Relaxed structures: P-43n Ag3PO4(100) on I-42d MgGeP2(001)

2 cells of Ag3PO4(100) on 2 of MgGeP2(001), with [011] along [110]; the film is strained by −4.0% and −4.0% in the plane and +6.0% along its normal. The learned potential PET-MAD placed the film on the substrate, for up to three pairs of terminations. DFT then relaxed up to 6 Å on each side of the interface, with the rest of the substrate held and the rest of the film rigid, and the same atoms of each slab alone.

The interface (48 Ag, 14 Ge, 14 Mg, 64 O and 44 P atoms), relaxed in r2SCAN+rVV10:
184
Lattice="5.7457 5.7457 0 -5.7457 5.7457 0 0 0 57.6" pbc="T T F"
P -3.961 5.027 6.874
P 1.785 5.027 6.874
Mg 2.581 3.058 8.165
Mg 2.581 8.804 8.165
Ge -5.311 5.415 8.517
Ge 0.434 5.415 8.517
P -1.265 4.212 9.553
P -1.265 9.957 9.553
P 1.267 1.48 9.657
P 1.267 7.225 9.657
Mg -2.804 5.753 10.901
Mg 2.942 5.753 10.901
Ge -0.015 2.866 11.015
Ge -0.015 8.612 11.015
P -1.438 1.596 12.315
P 1.465 4.161 12.266
P -1.438 7.342 12.315
P 1.465 9.907 12.266
Mg 0 0 13.615
Ge -2.873 2.873 13.615
Ge 2.873 2.873 13.615
Mg 0 5.746 13.615
P -1.61 4.309 14.939
P 4.136 4.309 14.939
P -4.136 7.182 14.939
P 1.61 7.182 14.939
Mg 0 2.873 16.262
Ge -2.873 5.746 16.262
Ge 2.873 5.746 16.262
Mg 0 8.619 16.262
P -4.309 4.483 17.586
P 1.436 4.483 17.586
P -1.436 7.009 17.586
P 4.309 7.009 17.586
Ge 0 0 18.909
Mg -2.873 2.873 18.909
Mg 2.873 2.873 18.909
Ge 0 5.746 18.909
P 1.263 1.466 20.228
P -1.308 4.34 20.245
P 1.298 7.169 20.239
P -1.281 10.048 20.231
Ge -0.019 2.903 21.54
Ge 0.034 8.636 21.536
Mg -2.941 5.747 21.609
Mg 2.894 5.722 21.627
P 1.331 4.223 22.936
P -1.355 7.305 22.927
P -1.326 1.562 22.956
P 1.258 10.037 22.97
Ge 2.578 8.363 23.727
Ge -3.127 8.361 23.993
Mg -0.308 5.417 24.662
Ag -0.573 8.625 25.037
P 1.593 7.188 25.329
P -3.952 6.879 25.393
Mg -0.7 1.561 25.546
O -0.778 3.597 25.716
O 4.968 4.993 25.804
O -0.927 5.853 26.531
Ag 2.504 3.128 26.72
Ag 1.668 8.929 26.983
P -0.811 4.396 27.076
P 4.974 5.217 27.33
Ag 2.039 6.107 27.411
O 4.721 6.741 27.42
Ag -3.318 6.279 27.645
O 0.513 4.251 27.831
O -2.013 4.001 27.942
O 3.855 4.392 28.03
Ag -0.753 7.646 28.038
O 0.562 10.605 28.024
Ag -0.968 2.148 29.378
O 1.282 2.292 29.464
O 2.756 6.664 29.517
O 0.708 8.152 29.744
O -2.481 6.551 29.793
Ag 0.631 4.372 30.281
Ag 3.547 4.63 30.431
P 1.779 7.342 30.51
P -3.579 7.373 30.535
Ag 0.622 10.302 30.473
Ag -2.23 4.423 30.557
O 1.11 6.251 31.382
O -4.444 6.447 31.435
O 2.613 8.279 31.427
O -2.915 8.448 31.425
Ag -0.884 1.634 32.097
Ag -0.884 7.38 32.097
O 0.005 3.635 32.791
O -1.778 5.38 32.789
O 3.968 5.38 32.789
O 0.005 9.38 32.791
Ag 1.987 3.055 33.691
P -0.886 4.508 33.7
Ag -3.76 5.964 33.692
Ag 1.986 5.964 33.692
Ag 1.987 8.801 33.691
P -0.886 10.254 33.7
O -1.792 3.649 34.609
O 0.017 5.368 34.611
O -1.792 9.395 34.609
O 0.017 11.114 34.611
Ag -0.885 1.636 35.272
Ag -0.885 7.382 35.272
O -2.899 6.477 35.95
O 2.847 6.477 35.95
O 1.127 2.54 35.954
O 1.127 8.286 35.954
Ag -2.293 4.512 36.873
Ag 0.542 4.506 36.878
Ag 3.453 4.512 36.873
P -3.756 7.382 36.861
P 1.99 7.382 36.861
Ag 0.542 10.252 36.878
O -4.626 6.489 37.773
O 1.12 6.489 37.773
O -2.884 8.275 37.77
O 2.861 8.275 37.77
Ag -0.884 1.634 38.441
Ag -0.884 7.38 38.441
O 0.005 3.635 39.135
O -1.778 5.38 39.134
O 3.968 5.38 39.134
O 0.005 9.38 39.135
Ag 1.987 3.055 40.035
P -0.886 4.508 40.044
Ag -3.76 5.964 40.036
Ag 1.986 5.964 40.036
Ag 1.987 8.801 40.035
P -0.886 10.254 40.044
O -1.792 3.649 40.953
O 0.017 5.368 40.955
O -1.792 9.395 40.953
O 0.017 11.114 40.955
Ag -0.885 1.636 41.616
Ag -0.885 7.382 41.616
O 1.127 2.54 42.298
O -2.899 6.477 42.294
O 2.847 6.477 42.294
O 1.127 8.286 42.298
Ag -2.293 4.512 43.217
Ag 0.542 4.506 43.222
Ag 3.453 4.512 43.217
P -3.756 7.382 43.205
P 1.99 7.382 43.205
Ag 0.542 10.252 43.222
O -4.626 6.489 44.117
O 1.12 6.489 44.117
O -2.884 8.275 44.114
O 2.861 8.275 44.114
Ag -0.884 1.634 44.785
Ag -0.884 7.38 44.785
O -0.022 3.762 45.491
O 3.95 5.276 45.491
O -1.946 5.372 45.511
O 0.127 9.408 45.505
Ag 1.897 3.116 46.432
P -0.913 4.651 46.402
Ag 2.035 5.975 46.448
P -0.907 10.128 46.399
Ag -3.9 6.037 46.469
Ag 2.081 8.801 46.461
O -0.052 5.654 47.19
O -1.77 9.123 47.179
O -1.671 3.734 47.41
O -0.144 11.037 47.41
Ag -0.915 1.639 47.611
Ag -0.907 7.415 48.723
O 1.04 2.56 48.79
O -3.056 6.387 48.759
O 2.907 6.441 48.813
O 1.264 8.366 48.751
Ag 0.504 4.575 49.531
Ag -2.408 4.422 49.628
Ag 3.324 4.444 49.571
Ag 0.478 10.333 49.616
P 1.981 7.348 49.694
P -3.795 7.405 49.687
O 0.963 6.503 50.451
O -2.782 8.256 50.452
O -4.71 6.568 50.646
Ag -0.903 1.64 50.699
O 2.897 8.19 50.654

The strained slab of P-43n Ag3PO4(100) alone (48 Ag, 64 O and 16 P atoms), relaxed in r2SCAN+rVV10:
128
Lattice="5.7457 5.7457 0 -5.7457 5.7457 0 0 0 38.4" pbc="T T F"
O -1.49 5.372 6.975
Ag -0.798 7.376 6.974
O 4.131 5.445 7.119
O 0.09 9.283 7.078
O 0.109 3.398 7.384
Ag -3.48 5.84 7.935
P -0.68 4.533 8.026
Ag 2.235 5.838 8.005
P -0.73 10.271 7.965
Ag 2.115 8.724 8.102
Ag 2.11 3.011 8.263
O 0.262 5.514 8.799
O 0.286 11.112 8.789
Ag -1.002 1.653 8.982
O -1.73 3.964 9.035
O -1.609 9.438 8.961
Ag -0.86 7.296 10.005
O -2.981 6.686 10.195
O 1.21 8.168 10.224
O 0.84 2.537 10.452
O 3.13 6.544 10.476
Ag 0.798 10.19 11.112
Ag 3.726 4.44 11.235
Ag 0.821 4.582 11.239
Ag -1.989 4.706 11.246
P -3.885 7.419 11.227
P 2.13 7.42 11.247
O -4.615 6.374 12.103
O 1.224 6.53 12.147
O 2.831 8.466 12.13
O -3.017 8.305 12.153
Ag -0.9 1.662 12.827
Ag -0.9 7.408 12.827
O -0.011 3.662 13.52
O -1.794 5.407 13.519
O 3.952 5.407 13.519
O -0.011 9.408 13.52
Ag 1.971 3.083 14.42
P -0.902 4.536 14.43
Ag -3.776 5.992 14.421
Ag 1.97 5.992 14.421
Ag 1.971 8.828 14.42
P -0.902 10.282 14.43
O -1.808 3.677 15.339
O 0.001 5.396 15.341
O -1.808 9.423 15.339
O 0.001 11.142 15.341
Ag -0.901 1.664 16.002
Ag -0.901 7.41 16.002
O 1.111 2.568 16.683
O -2.914 6.505 16.679
O 2.831 6.505 16.679
O 1.111 8.314 16.683
Ag -2.309 4.54 17.602
Ag 0.526 4.534 17.608
Ag 3.437 4.54 17.602
P -3.772 7.41 17.59
P 1.974 7.41 17.59
Ag 0.526 10.28 17.608
O -4.641 6.517 18.502
O 1.104 6.517 18.502
O -2.9 8.303 18.5
O 2.845 8.303 18.5
Ag -0.9 1.662 19.171
Ag -0.9 7.408 19.171
O -0.011 3.662 19.864
O -1.794 5.407 19.863
O 3.952 5.407 19.863
O -0.011 9.408 19.864
Ag 1.971 3.083 20.764
P -0.902 4.536 20.774
Ag -3.776 5.992 20.765
Ag 1.97 5.992 20.765
Ag 1.971 8.828 20.764
P -0.902 10.282 20.774
O -1.808 3.677 21.683
O 0.001 5.396 21.685
O -1.808 9.423 21.683
O 0.001 11.142 21.685
Ag -0.901 1.664 22.346
Ag -0.901 7.41 22.346
O 1.111 2.568 23.027
O -2.914 6.505 23.023
O 2.831 6.505 23.023
O 1.111 8.314 23.027
Ag -2.309 4.54 23.946
Ag 3.437 4.54 23.946
P -3.772 7.41 23.934
P 1.974 7.41 23.934
Ag 0.526 4.534 23.951
Ag 0.526 10.28 23.951
O -4.641 6.517 24.846
O 1.104 6.517 24.846
O -2.9 8.303 24.844
O 2.845 8.303 24.844
Ag -0.9 1.662 25.515
Ag -0.9 7.408 25.515
O -0.038 3.789 26.22
O 3.934 5.304 26.221
O -1.962 5.4 26.241
O 0.111 9.436 26.235
P -0.929 4.679 27.132
P -0.923 10.156 27.128
Ag 1.881 3.143 27.161
Ag 2.019 6.003 27.178
Ag -3.916 6.065 27.199
Ag 2.066 8.829 27.191
O -0.068 5.682 27.919
O -1.786 9.151 27.909
O -1.687 3.762 28.14
O -0.16 11.065 28.14
Ag -0.931 1.667 28.341
O 1.024 2.588 29.52
O -3.072 6.415 29.488
O 2.891 6.468 29.543
Ag -0.922 7.443 29.453
O 1.248 8.393 29.481
Ag 3.308 4.471 30.3
Ag 0.489 4.603 30.261
Ag 0.462 10.361 30.345
Ag -2.424 4.45 30.358
P -3.811 7.432 30.416
P 1.965 7.376 30.423
O 0.948 6.531 31.181
O -2.798 8.284 31.181
Ag -0.918 1.668 31.429
O -4.726 6.596 31.376
O 2.881 8.218 31.383
